Relaxed point defects in KSc2CuS4 (Cmcm)

Each is one defect in a periodic cell, named by the atoms that it adds and removes. Nearby atoms may have rearranged, and its site needn't be the most stable one. Unless it was free, the lattice is the bulk crystal's, which may come from another functional.

S in place of one Cu atom (Cu9K10S41Sc20, charge +3), loosely relaxed in r2SCAN:
80
Lattice="-9.4529 -6.474 0 9.4529 -6.474 0 0 0 13.2112" pbc="T T T"
S -5.685 -6.483 0.006
S -1.899 -6.487 0.002
S 1.908 -6.485 0.002
S 5.691 -6.486 0.004
S 0.004 -0.008 0.022
Sc -1.901 -1.776 0.557
Sc 1.911 -1.776 0.568
Sc -3.771 -8.211 0.806
Sc 0.005 -8.213 0.831
Sc 3.778 -8.21 0.807
S 0.005 -3.401 1.176
S -1.896 -9.849 1.399
S 1.901 -9.85 1.4
S -3.745 -3.358 1.365
S 3.754 -3.362 1.363
K 0.005 -11.471 3.281
Cu -5.61 -8.633 3.292
Cu -1.895 -8.594 3.308
Cu 1.901 -8.595 3.308
Cu 5.611 -8.633 3.292
S 0.003 -7.358 3.305
S -3.791 -7.344 3.303
S 3.795 -7.342 3.304
K -5.651 -4.99 3.283
K -1.857 -4.984 3.27
K 1.86 -4.984 3.269
K 5.652 -4.985 3.279
S -7.513 -7.414 3.397
S 7.506 -7.401 3.422
S -0.025 -1.926 3.482
S -1.891 -9.872 5.205
S 1.898 -9.874 5.205
S -3.756 -3.34 5.245
S 3.763 -3.344 5.241
S -0.001 -3.009 5.225
Sc 0.006 -8.237 5.748
Sc -3.741 -8.223 5.78
Sc 3.743 -8.223 5.781
Sc -2.037 -1.607 6.041
Sc 2.045 -1.605 6.026
S -1.877 -6.486 6.562
S 1.88 -6.479 6.564
S -5.636 -6.435 6.635
S 5.643 -6.441 6.64
S 0.001 -12.89 6.658
Sc 1.861 -11.152 7.503
Sc -1.863 -11.148 7.502
Sc -3.778 -4.747 7.465
Sc 3.786 -4.746 7.464
Sc -0.002 -5.025 7.59
S 3.803 -9.554 8.008
S -3.798 -9.547 8.007
S 0.002 -9.507 8.032
S -1.79 -3.19 7.975
S 1.791 -3.193 7.966
Cu 0.002 -10.801 9.916
K -5.693 -7.935 9.889
K 5.695 -7.931 9.891
S 0.002 -5.696 9.917
S -7.563 -5.574 9.916
S -3.801 -5.613 9.895
S 3.803 -5.609 9.893
S 7.566 -5.573 9.915
Cu -1.889 -4.424 9.866
Cu 1.89 -4.423 9.866
Cu -5.669 -4.338 9.906
Cu 5.674 -4.336 9.902
K 0.005 -1.437 9.878
K -1.924 -7.956 9.955
K 1.932 -7.958 9.958
S 1.903 -3.15 11.717
S -1.894 -3.148 11.716
S -3.791 -9.58 11.816
S 0.005 -9.569 11.828
S 3.803 -9.581 11.818
Sc -1.887 -11.202 12.362
Sc 1.895 -11.199 12.362
Sc -3.803 -4.785 12.351
Sc 0.004 -4.845 12.355
Sc 3.81 -4.781 12.351

S in place of one Cu atom (Cu9K10S41Sc20, charge +1), loosely relaxed in r2SCAN:
80
Lattice="-9.4529 -6.474 0 9.4529 -6.474 0 0 0 13.2112" pbc="T T T"
S -5.662 -6.523 0.015
Sc -1.78 -1.934 0.553
Sc -3.761 -8.251 0.837
Sc 0.01 -8.26 0.834
Sc 3.816 -8.246 0.756
Sc 1.884 -1.814 0.829
S 0.035 -3.494 1.284
S -1.885 -9.903 1.42
S 1.913 -9.888 1.394
S -3.725 -3.397 1.39
S 3.802 -3.414 1.406
S 7.199 -6.805 2.424
Cu -5.738 -8.559 3.296
Cu -1.868 -8.599 3.296
Cu 1.974 -8.594 3.281
S -7.679 -7.452 3.307
S -3.784 -7.374 3.3
S 0.045 -7.381 3.293
S 3.881 -7.39 3.278
K -5.669 -5.036 3.322
K -1.839 -4.987 3.335
K 0.033 -11.476 3.405
Cu 5.954 -8.411 3.369
K 1.873 -4.975 3.353
K 5.523 -4.811 3.554
S -1.15 -1.577 3.616
S -1.859 -9.8 5.246
S 1.922 -9.808 5.226
S -3.739 -3.238 5.195
S 0.01 -3.387 5.338
S 3.752 -3.28 5.279
Sc 0.033 -8.169 5.781
Sc -3.768 -8.149 5.795
Sc 3.788 -8.148 5.797
Sc 1.851 -1.706 5.801
Sc -1.837 -1.729 6.107
S -5.655 -6.421 6.576
S -1.882 -6.448 6.583
S 1.937 -6.444 6.579
S 5.716 -6.423 6.588
S 0.022 -12.909 6.686
Sc -1.864 -11.155 7.483
Sc 1.915 -11.185 7.467
Sc -3.775 -4.804 7.487
Sc 0.045 -4.763 7.464
Sc 3.798 -4.701 7.48
S 3.841 -9.565 7.992
S -3.762 -9.524 8.023
S 0.038 -9.524 8.023
S 1.901 -3.072 8.033
S -1.895 -3.152 8.112
Cu 0.015 -10.816 9.901
K 5.679 -7.933 9.946
S -3.798 -5.673 9.882
S 0.056 -5.681 9.882
S -7.542 -5.584 9.891
S 3.801 -5.602 9.873
S 7.576 -5.587 9.895
Cu -1.871 -4.532 9.879
Cu -5.635 -4.362 9.881
Cu 1.899 -4.376 9.891
Cu 5.682 -4.341 9.897
K -5.683 -7.955 9.957
K -1.866 -7.961 9.973
K 1.95 -7.973 9.964
K 0.03 -1.452 9.952
S -1.884 -3.23 11.693
S 3.818 -9.655 11.818
S -3.763 -9.61 11.828
S 0.021 -9.623 11.837
S 1.921 -3.152 11.8
Sc -1.885 -11.263 12.358
Sc 1.903 -11.285 12.368
Sc -3.772 -4.846 12.405
Sc 0.072 -4.847 12.358
Sc 3.805 -4.793 12.35
S 5.625 -6.55 12.986
S 0.044 -0.092 13.104
S -1.88 -6.543 13.201
S 1.924 -6.549 13.193

S in place of one Cu atom (Cu9K10S41Sc20, charge +2, atomic moments summing to 0.8 μB), loosely relaxed in r2SCAN:
80
Lattice="-9.4529 -6.474 0 9.4529 -6.474 0 0 0 13.2112" pbc="T T T"
S 0.002 -0.018 0.034
Sc -1.9 -1.793 0.657
Sc 1.906 -1.787 0.675
Sc -3.757 -8.214 0.806
Sc 0.003 -8.219 0.832
Sc 3.771 -8.215 0.806
S 0.002 -3.414 1.241
S -1.889 -9.864 1.402
S 1.895 -9.86 1.402
S -3.778 -3.397 1.356
S 3.786 -3.394 1.355
K 0.008 -11.51 3.298
Cu -5.507 -8.676 3.278
Cu 5.508 -8.686 3.277
Cu -1.868 -8.613 3.309
Cu 1.88 -8.61 3.309
S -7.34 -7.401 3.305
S 0.004 -7.357 3.306
S 7.333 -7.394 3.324
S -3.735 -7.34 3.302
S 3.747 -7.337 3.304
K -5.633 -4.992 3.308
K -1.845 -4.961 3.271
K 1.85 -4.958 3.274
K 5.636 -4.983 3.303
S -0.045 -1.658 3.621
S -0.004 -3.107 5.148
S -1.883 -9.874 5.212
S 1.893 -9.871 5.213
S -3.762 -3.345 5.241
S 3.774 -3.347 5.237
Sc -3.74 -8.217 5.777
Sc 0.005 -8.226 5.758
Sc 3.752 -8.217 5.777
Sc -1.984 -1.604 5.939
Sc 1.991 -1.602 5.903
S -5.647 -6.455 6.628
S -1.874 -6.476 6.577
S 1.88 -6.477 6.576
S 5.653 -6.453 6.637
S 0.002 -12.901 6.689
Sc -1.874 -11.166 7.5
Sc 1.873 -11.171 7.498
Sc -3.786 -4.745 7.46
Sc 3.784 -4.743 7.46
Sc 0 -4.953 7.578
S 1.822 -3.161 7.944
S -3.79 -9.554 8.007
S 3.792 -9.557 8.008
S 0.003 -9.529 8.029
S -1.824 -3.162 7.959
Cu 0.002 -10.812 9.917
K -5.686 -7.939 9.886
K -1.908 -7.947 9.95
K 5.687 -7.936 9.891
S -7.564 -5.588 9.917
S -3.792 -5.607 9.889
S 0.004 -5.648 9.911
S 3.791 -5.602 9.889
S 7.566 -5.588 9.916
Cu -1.891 -4.388 9.872
Cu 1.893 -4.376 9.869
Cu -5.673 -4.345 9.903
Cu 5.675 -4.344 9.9
K 0.004 -1.456 9.886
K 1.914 -7.946 9.953
S -1.903 -3.136 11.749
S -3.777 -9.589 11.813
S 0.005 -9.582 11.829
S 3.787 -9.589 11.814
S 1.912 -3.131 11.752
Sc -3.805 -4.788 12.349
Sc 3.808 -4.782 12.349
Sc -1.882 -11.225 12.368
Sc 1.891 -11.225 12.369
Sc 0.01 -4.796 12.387
S -5.678 -6.501 13.204
S -1.891 -6.494 13.203
S 1.901 -6.5 13.205
S 5.685 -6.497 13.205

S in place of one Sc atom (Cu10K10S41Sc19, charge +1), loosely relaxed in r2SCAN:
80
Lattice="-9.4529 -6.474 0 9.4529 -6.474 0 0 0 13.2112" pbc="T T T"
S -5.698 -6.451 0.046
S 5.705 -6.451 0.049
S 0 -0.008 0.01
S 0.001 -8.768 0.659
Sc -3.776 -8.036 0.812
Sc 3.778 -8.03 0.811
Sc -1.894 -1.768 0.877
Sc 1.896 -1.768 0.877
S -1.674 -9.801 1.367
S 1.674 -9.801 1.368
S -0.001 -3.389 1.413
S -3.871 -3.336 1.399
S 3.868 -3.338 1.398
Cu -5.674 -8.601 3.321
Cu -1.872 -8.591 3.29
Cu 1.873 -8.592 3.294
Cu 5.674 -8.601 3.323
S -7.56 -7.354 3.307
S -3.768 -7.363 3.294
S 3.768 -7.363 3.295
S 7.559 -7.355 3.307
K -1.891 -5.021 3.28
K 1.892 -5.021 3.279
Cu 0 -2.131 3.317
K 0.001 -11.536 3.449
S 0.001 -7.346 3.405
K -5.66 -5.019 3.352
K 5.66 -5.019 3.351
S -1.9 -9.826 5.208
S 1.903 -9.829 5.208
S -3.778 -3.365 5.225
S 0.001 -3.373 5.221
S 3.78 -3.366 5.223
Sc -3.793 -8.179 5.774
Sc 3.796 -8.179 5.776
Sc 0.004 -8.134 5.757
Sc -1.881 -1.734 5.77
Sc 1.888 -1.734 5.769
S 0.002 -12.926 6.606
S -5.681 -6.455 6.606
S -1.896 -6.458 6.627
S 1.896 -6.456 6.629
S 5.679 -6.455 6.604
Sc -1.924 -11.189 7.376
Sc 1.92 -11.187 7.376
Sc -3.774 -4.73 7.462
Sc -0.003 -4.726 7.466
Sc 3.769 -4.729 7.461
S -3.775 -9.554 8.007
S -0.002 -9.563 8.014
S 3.775 -9.554 8.009
S -1.891 -3.082 8.016
S 1.889 -3.082 8.015
Cu -0.001 -10.918 9.779
K -5.653 -7.928 9.919
K -1.903 -7.891 9.928
K 1.905 -7.892 9.93
K 5.653 -7.93 9.921
S -7.552 -5.568 9.912
S -3.796 -5.555 9.91
S 0.001 -5.577 9.921
S 3.798 -5.553 9.91
S 7.551 -5.573 9.907
Cu -5.677 -4.295 9.942
Cu -1.891 -4.328 9.937
Cu 1.892 -4.328 9.936
Cu 5.678 -4.292 9.939
K 0.001 -1.461 9.91
S -1.873 -3.069 11.834
S 1.88 -3.071 11.835
S 0.001 -9.664 11.854
S -3.705 -9.568 11.873
S 3.712 -9.571 11.876
Sc -1.959 -11.386 12.32
Sc 1.96 -11.384 12.324
Sc 0 -4.798 12.395
Sc -3.755 -4.692 12.367
Sc 3.763 -4.696 12.368
S -2.021 -6.386 13.165
S 2.017 -6.383 13.165

S in place of one Sc atom (Cu10K10S41Sc19, charge -1), loosely relaxed in r2SCAN:
80
Lattice="-9.4529 -6.474 0 9.4529 -6.474 0 0 0 13.2112" pbc="T T T"
S 0.801 -8.774 0.539
Sc 3.513 -8.167 0.739
Sc -3.652 -8.213 0.846
Sc -1.99 -1.744 0.831
Sc 1.876 -1.741 0.839
S -3.894 -3.341 1.368
S -0.041 -3.35 1.385
S 3.782 -3.315 1.394
S 1.924 -10.186 1.496
S -2.035 -9.991 1.473
K -1.883 -5.048 3.211
K 1.857 -5.037 3.231
Cu 1.827 -8.661 3.269
Cu -5.681 -8.578 3.313
Cu -1.857 -8.632 3.291
Cu 5.645 -8.615 3.3
S -3.751 -7.376 3.326
S 3.711 -7.412 3.273
S 7.527 -7.37 3.301
S -7.576 -7.331 3.307
K 5.58 -5.062 3.341
Cu -0.009 -2.12 3.303
K -0.091 -11.521 3.409
S -0.001 -7.382 3.435
K -5.606 -5.065 3.458
S -1.917 -9.853 5.248
S 1.888 -9.843 5.224
S -3.765 -3.358 5.222
S -0.015 -3.38 5.199
S 3.757 -3.367 5.213
Sc -3.779 -8.197 5.749
Sc 3.781 -8.18 5.742
Sc -0.027 -8.149 5.746
Sc -1.888 -1.709 5.748
Sc 1.869 -1.723 5.741
S -0.009 -12.926 6.607
S -5.681 -6.458 6.595
S -1.903 -6.451 6.637
S 1.903 -6.457 6.637
S 5.662 -6.457 6.616
Sc 1.908 -11.192 7.408
Sc -1.915 -11.188 7.461
Sc -3.776 -4.733 7.46
Sc -0.005 -4.728 7.454
Sc 3.763 -4.72 7.457
S 0.014 -9.556 8.03
S -3.782 -9.537 8.002
S 3.779 -9.539 7.992
S -1.9 -3.069 7.995
S 1.874 -3.057 7.984
Cu 0.057 -10.906 9.81
K -5.632 -7.932 9.895
K 1.896 -7.87 9.93
K 5.648 -7.87 9.949
S -7.526 -5.644 9.852
S -3.78 -5.577 9.884
S 0.007 -5.549 9.905
S 3.78 -5.524 9.891
Cu -5.674 -4.33 9.87
Cu -1.9 -4.322 9.896
Cu 1.883 -4.283 9.901
Cu 5.682 -4.303 9.907
K -0.05 -1.428 9.89
K -1.838 -7.9 9.985
S 7.582 -5.512 9.983
S 3.689 -9.614 11.807
S -3.714 -9.509 11.815
S -1.91 -3.062 11.802
S 1.86 -2.992 11.781
S 0.088 -9.685 11.915
Sc 1.967 -11.472 12.282
Sc -0.004 -4.757 12.403
Sc -3.744 -4.749 12.393
Sc 3.777 -4.615 12.357
Sc -1.98 -11.247 12.561
S -5.682 -6.509 13.195
S 5.635 -6.492 13.177
S -1.979 -6.369 13.173
S 2.039 -6.141 13.18
S -0.019 -0.032 13.206

S in place of one Sc atom (Cu10K10S41Sc19, charge -3), loosely relaxed in r2SCAN:
80
Lattice="-9.4529 -6.474 0 9.4529 -6.474 0 0 0 13.2112" pbc="T T T"
S -5.729 -6.463 0.004
S 0.011 -0.01 0.02
S -2.572 -6.485 0.06
S -0.537 -6.726 0.189
Sc 3.688 -8.211 0.843
Sc -1.902 -1.678 0.813
Sc 1.925 -1.656 0.818
Sc -3.8 -8.466 0.958
S 1.985 -9.888 1.422
S 3.671 -3.432 1.447
S -3.768 -3.317 1.374
S 0.025 -3.297 1.364
S -1.993 -9.999 1.472
K -1.859 -5.105 3.094
K 0.024 -11.46 3.22
K -5.615 -5.052 3.234
K 1.82 -5.112 3.215
Cu -1.853 -8.674 3.314
Cu -5.679 -8.634 3.343
Cu 1.846 -8.641 3.313
Cu 5.674 -8.603 3.314
S 3.758 -7.391 3.345
S 7.573 -7.352 3.317
S -7.551 -7.35 3.334
Cu 0.011 -2.129 3.312
S -3.764 -7.433 3.383
K 5.632 -5.074 3.368
S -0.015 -7.4 3.557
S 1.927 -9.942 5.233
S -3.749 -3.436 5.183
S 0.004 -3.424 5.181
S 3.767 -3.434 5.225
S -1.893 -9.944 5.259
Sc 3.773 -8.265 5.743
Sc -1.881 -1.761 5.738
Sc -3.746 -8.268 5.778
Sc 0.019 -8.276 5.777
Sc 1.902 -1.755 5.751
S -5.653 -6.52 6.625
S 5.679 -6.526 6.608
S 0.013 -0.056 6.62
S -1.899 -6.521 6.69
S 1.924 -6.513 6.669
Sc -3.77 -4.783 7.438
Sc 0.013 -4.783 7.432
Sc -1.864 -11.266 7.512
Sc 1.887 -11.255 7.504
Sc 3.801 -4.791 7.457
S -3.758 -9.605 8.026
S 3.792 -9.587 7.993
S -1.878 -3.112 7.971
S 1.909 -3.112 7.971
S 0.009 -9.623 8.063
K 5.676 -7.954 9.892
K -5.602 -7.914 9.868
S 7.563 -5.669 9.909
S -7.53 -5.646 9.902
S -3.773 -5.567 9.887
S 3.808 -5.611 9.88
S 0.042 -5.535 9.872
Cu 5.709 -4.378 9.934
Cu -5.681 -4.347 9.9
Cu -1.882 -4.341 9.898
Cu 1.955 -4.31 9.893
K 0.027 -1.48 9.888
Cu 0.006 -10.898 9.954
K -1.827 -7.903 10.024
K 1.843 -7.914 9.965
S 0.004 -9.665 11.819
S -3.723 -9.554 11.8
S 3.711 -9.495 11.76
S -1.857 -3.119 11.817
S 2.034 -3.015 11.772
Sc -3.899 -4.601 12.326
Sc 0.19 -4.66 12.356
Sc 3.883 -4.746 12.361
Sc -1.849 -11.173 12.451
Sc 1.854 -11.162 12.469
S 2.215 -6.343 13.146
S 5.739 -6.503 13.179

S in place of one Sc atom (Cu10K10S41Sc19, charge -2, atomic moments summing to 0.8 μB), loosely relaxed in r2SCAN:
80
Lattice="-9.4529 -6.474 0 9.4529 -6.474 0 0 0 13.2112" pbc="T T T"
Sc -3.665 -8.201 0.805
Sc 3.579 -8.236 0.789
Sc -1.964 -1.698 0.777
Sc 1.893 -1.723 0.782
S 1.178 -8.796 1.327
S 2.241 -10.523 1.375
S -2.009 -9.909 1.43
S -3.828 -3.331 1.366
S -0.032 -3.342 1.362
S 3.778 -3.32 1.369
K -0.032 -11.444 3.237
K -1.955 -4.971 3.166
K 1.872 -5.001 3.179
Cu -5.686 -8.587 3.295
Cu -1.867 -8.594 3.286
Cu 5.669 -8.6 3.293
S -3.772 -7.372 3.318
S 3.767 -7.368 3.319
S -7.576 -7.336 3.29
S 7.553 -7.342 3.29
K 5.631 -5.02 3.286
Cu -0.007 -2.122 3.288
Cu 1.743 -8.313 3.435
S -0.142 -7.207 3.64
K -5.578 -5.084 3.615
S -1.918 -9.869 5.234
S 1.853 -9.788 5.189
S -0.019 -3.387 5.184
S 3.751 -3.386 5.193
S -3.755 -3.332 5.233
Sc -3.795 -8.217 5.738
Sc -1.875 -1.693 5.727
Sc 1.87 -1.726 5.711
Sc 3.789 -8.161 5.782
Sc -0.086 -8.181 5.876
S -0.014 -12.928 6.561
S -5.685 -6.465 6.579
S 5.655 -6.458 6.598
S -1.946 -6.468 6.69
S 1.897 -6.465 6.683
Sc 1.859 -11.202 7.407
Sc -1.916 -11.215 7.485
Sc -3.793 -4.732 7.466
Sc -0.016 -4.726 7.453
Sc 3.76 -4.724 7.46
S 3.746 -9.551 7.982
S -3.79 -9.54 7.995
S -1.905 -3.062 7.979
S 1.87 -3.058 7.97
S -0.012 -9.582 8.056
S -7.557 -5.678 9.761
Cu 0.001 -10.885 9.919
K -5.646 -7.94 9.913
K 5.622 -7.914 9.93
S -3.793 -5.578 9.87
S -0.012 -5.552 9.884
S 3.773 -5.558 9.873
S 7.529 -5.616 9.885
Cu -5.706 -4.354 9.861
Cu -1.911 -4.317 9.877
Cu 1.883 -4.311 9.87
Cu 5.676 -4.332 9.888
K -0.039 -1.457 9.903
K -1.844 -7.911 10.018
K 1.837 -7.893 9.99
S 0.039 -9.704 11.824
S 3.709 -9.583 11.762
S -3.739 -9.535 11.787
S -1.914 -3.076 11.787
S 1.866 -3.045 11.769
Sc 1.857 -11.375 12.197
Sc -0.008 -4.791 12.401
Sc -3.785 -4.744 12.378
Sc 3.785 -4.698 12.367
Sc -1.876 -11.172 12.459
S -5.689 -6.541 13.107
S 2.001 -6.235 13.109
S -0.037 -0.062 13.15
S 5.643 -6.48 13.187
S -2.008 -6.356 13.17

K in place of one S atom (Cu10K11S39Sc20, charge +1), loosely relaxed in r2SCAN:
80
Lattice="-9.4529 -6.474 0 9.4529 -6.474 0 0 0 13.2112" pbc="T T T"
Sc -0.006 -8.37 0.643
Sc -1.9 -1.797 0.843
Sc 1.892 -1.799 0.842
Sc -3.79 -8.277 0.861
Sc 3.788 -8.277 0.863
S -1.874 -9.938 1.38
S 1.867 -9.936 1.379
S -3.787 -3.448 1.415
S -0.005 -3.445 1.393
S 3.781 -3.445 1.413
S -0.004 -7.307 2.994
Cu 1.859 -8.654 3.264
Cu -5.662 -8.623 3.292
Cu -1.871 -8.649 3.26
Cu 5.659 -8.625 3.296
S -7.561 -7.388 3.275
S -3.765 -7.388 3.296
S 3.757 -7.395 3.295
S 7.557 -7.388 3.277
K -1.927 -5.005 3.327
K 1.923 -5.005 3.324
Cu -0.001 -2.153 3.267
K -0.002 -11.52 3.39
K -5.714 -5.032 3.393
K 5.707 -5.034 3.387
S -3.828 -3.357 5.231
S -0.001 -3.374 5.19
S 3.826 -3.356 5.228
S -1.73 -9.689 5.336
S 1.716 -9.679 5.345
Sc -0.008 -7.817 5.297
Sc -1.887 -1.72 5.746
Sc 1.888 -1.719 5.743
Sc -3.749 -8.172 5.768
Sc 3.751 -8.171 5.766
S -1.867 -6.365 6.518
S 1.865 -6.352 6.501
S -0.005 -0.042 6.529
S -5.676 -6.457 6.584
S 5.674 -6.459 6.59
Sc -0.004 -4.622 7.426
Sc -1.891 -11.371 7.482
Sc 1.887 -11.384 7.486
Sc -3.823 -4.667 7.456
Sc 3.816 -4.669 7.451
S -3.646 -9.536 8.025
S 3.633 -9.537 8.028
S -1.914 -3.043 8.02
S 1.908 -3.044 8.017
K 0.036 -8.326 8.183
Cu -0.004 -10.96 9.619
S -7.539 -5.66 9.916
S -0.001 -5.659 9.858
S 7.535 -5.658 9.915
S -3.798 -5.572 9.86
S 3.797 -5.572 9.861
Cu -1.873 -4.371 9.876
Cu 1.872 -4.371 9.874
Cu -5.686 -4.348 9.901
Cu 5.684 -4.347 9.898
K -5.645 -7.971 9.963
K 5.643 -7.97 9.964
K -0.002 -1.481 9.987
K -2.07 -7.871 10.314
K 2.074 -7.866 10.34
S 0.001 -9.695 11.641
S -1.888 -3.18 11.822
S 1.888 -3.177 11.82
S -3.806 -9.692 11.87
S 3.808 -9.695 11.872
Sc -1.893 -11.352 12.341
Sc 1.891 -11.351 12.343
Sc -3.771 -4.83 12.382
Sc 0 -4.799 12.377
Sc 3.768 -4.825 12.38
S -5.659 -6.572 13.199
S -1.901 -6.551 13.179
S 5.655 -6.57 13.196
S 1.898 -6.55 13.19
S 0 -0.08 13.186

K in place of one S atom (Cu10K11S39Sc20, charge +3), loosely relaxed in r2SCAN:
80
Lattice="-9.4529 -6.474 0 9.4529 -6.474 0 0 0 13.2112" pbc="T T T"
S 1.896 -6.487 0.007
Sc -0.002 -8.246 0.703
Sc -1.882 -1.749 0.833
Sc 1.881 -1.75 0.833
Sc -3.793 -8.217 0.87
Sc 3.794 -8.216 0.873
S -1.87 -9.877 1.391
S 1.866 -9.875 1.39
S -3.78 -3.38 1.403
S -0.002 -3.389 1.386
S 3.777 -3.38 1.402
S 0.001 -7.3 3.072
K 0 -11.524 3.335
Cu -1.854 -8.651 3.305
Cu 1.853 -8.653 3.306
Cu -5.666 -8.613 3.315
Cu 5.667 -8.612 3.318
S -7.558 -7.373 3.296
S -3.748 -7.399 3.32
S 3.749 -7.399 3.321
S 7.559 -7.373 3.297
K -5.683 -5.033 3.307
K -1.925 -5.003 3.262
K 1.924 -5.003 3.262
K 5.684 -5.035 3.305
Cu 0 -2.137 3.288
S -3.818 -3.386 5.223
S -0.001 -3.405 5.182
S 3.822 -3.39 5.218
S -1.692 -9.733 5.367
S 1.693 -9.733 5.364
Sc 0.001 -7.8 5.373
Sc -1.882 -1.791 5.699
Sc 1.89 -1.8 5.695
Sc -3.726 -8.218 5.756
Sc 3.725 -8.219 5.754
S 0.005 -12.896 6.581
S -5.611 -6.503 6.556
S 5.599 -6.512 6.559
S -1.844 -6.439 6.609
S 1.847 -6.425 6.6
Sc -2.112 -11.472 7.312
Sc 2.103 -11.47 7.313
Sc -3.75 -4.67 7.474
Sc -0.004 -4.671 7.459
Sc 3.751 -4.666 7.472
S 3.659 -9.55 7.999
S -3.667 -9.549 7.998
S -1.893 -3.039 8.007
S 1.89 -3.042 8.005
K 0.044 -8.651 8.304
S 7.533 -5.551 9.769
S -7.538 -5.549 9.768
K -5.667 -7.926 9.939
K 5.665 -7.928 9.937
S 0.002 -5.657 9.866
S -3.808 -5.527 9.878
S 3.81 -5.526 9.878
Cu -5.674 -4.279 9.925
Cu -1.864 -4.347 9.883
Cu 1.867 -4.347 9.882
Cu 5.675 -4.276 9.924
K -0.001 -1.449 9.929
Cu -0.002 -11.16 10.189
K -2.09 -7.799 10.32
K 2.099 -7.79 10.348
S 0.002 -9.582 11.723
S -1.877 -3.118 11.804
S 1.881 -3.117 11.804
S -3.813 -9.619 11.876
S 3.82 -9.624 11.878
Sc -1.951 -11.261 12.436
Sc 1.951 -11.261 12.435
Sc -3.748 -4.763 12.39
Sc 3.751 -4.757 12.39
Sc 0.001 -4.737 12.376
S -5.674 -6.5 13.191
S -1.895 -6.491 13.207
S 5.674 -6.499 13.189
S 0 -0.002 13.17

K in place of one S atom (Cu10K11S39Sc20, charge +2, atomic moments summing to 0.6 μB), loosely relaxed in r2SCAN:
80
Lattice="-9.4529 -6.474 0 9.4529 -6.474 0 0 0 13.2112" pbc="T T T"
Sc -0.003 -8.316 0.667
Sc -1.893 -1.784 0.835
Sc 1.888 -1.782 0.834
Sc -3.794 -8.255 0.858
Sc 3.789 -8.255 0.861
S -1.871 -9.911 1.373
S 1.864 -9.913 1.373
S -3.789 -3.423 1.405
S -0.003 -3.427 1.387
S 3.781 -3.423 1.403
S -0.003 -7.306 3.025
Cu -1.864 -8.655 3.269
Cu 1.85 -8.663 3.274
Cu -5.665 -8.62 3.295
Cu 5.662 -8.62 3.3
S -7.562 -7.388 3.28
S -3.758 -7.398 3.302
S 3.75 -7.406 3.303
S 7.559 -7.389 3.281
K -1.934 -5.005 3.3
K 1.93 -5.007 3.299
Cu -0.001 -2.153 3.268
K -0.003 -11.531 3.357
K -5.706 -5.036 3.359
K 5.698 -5.039 3.354
S -3.826 -3.367 5.228
S -0.003 -3.394 5.184
S 3.825 -3.367 5.223
S -1.712 -9.715 5.34
S 1.702 -9.711 5.348
Sc -0.006 -7.814 5.334
Sc 1.883 -1.752 5.722
Sc -1.881 -1.747 5.725
Sc -3.736 -8.2 5.761
Sc 3.735 -8.202 5.761
S 1.863 -6.392 6.55
S 0 -0.012 6.546
S -5.642 -6.493 6.559
S 5.634 -6.493 6.564
S -1.865 -6.401 6.563
Sc -1.995 -11.436 7.394
Sc 1.988 -11.442 7.398
Sc -0.003 -4.654 7.441
Sc -3.813 -4.67 7.461
Sc 3.802 -4.669 7.457
S -3.633 -9.537 8.016
S 3.62 -9.537 8.022
S -1.912 -3.056 8.007
S 1.905 -3.055 8.007
K 0.036 -8.442 8.264
Cu -0.001 -11.092 9.916
K -5.65 -7.965 9.947
K 5.648 -7.964 9.947
S -0.001 -5.665 9.864
S -7.526 -5.64 9.853
S -3.804 -5.561 9.863
S 3.802 -5.559 9.863
S 7.523 -5.638 9.852
Cu -1.871 -4.369 9.876
Cu 1.868 -4.368 9.875
Cu -5.68 -4.331 9.9
Cu 5.678 -4.329 9.895
K -0.002 -1.489 9.96
K -2.09 -7.841 10.321
K 2.095 -7.834 10.355
S 0.001 -9.651 11.665
S -1.886 -3.157 11.81
S 1.886 -3.157 11.81
S -3.806 -9.669 11.862
S 3.811 -9.674 11.866
Sc -1.921 -11.32 12.372
Sc 1.918 -11.319 12.373
Sc -3.759 -4.804 12.383
Sc -0.002 -4.772 12.377
Sc 3.762 -4.799 12.381
S -5.67 -6.54 13.183
S -1.897 -6.534 13.188
S 1.895 -6.526 13.197
S 5.667 -6.543 13.183
S -0.002 -0.05 13.182
